Relaxed point defects in PrNiGa (P4/nmm)

Each is one defect in a periodic cell, named by the atoms that it adds and removes. Nearby atoms may have rearranged, and its site needn't be the most stable one. Unless it was free, the lattice is the bulk crystal's, which may come from another functional.

One interstitial H atom (Ga4HNi4Pr4), relaxed in r2SCAN with the lattice free:
13
Lattice="-4.1892 -4.1891 -0.0002 -8.3783 0 -0.0002 20.9459 0.0001 -7.0865" pbc="T T T"
Ni 13.773 -1.054 -7.058
Ni 11.679 -3.148 -7.018
Ni 15.868 -3.148 -7.018
Ni 17.962 -1.054 -6.978
Ga 9.584 -3.204 -5.788
Ga 13.773 -3.092 -5.788
Pr 7.567 -1.054 -4.783
Pr 11.601 -1.054 -4.783
H 1.206 -1.054 -3.475
Pr -2.984 -3.226 -2.166
Pr 1.206 -3.071 -2.166
Ga -5.022 -1.054 -1.161
Ga -0.945 -1.054 -1.161
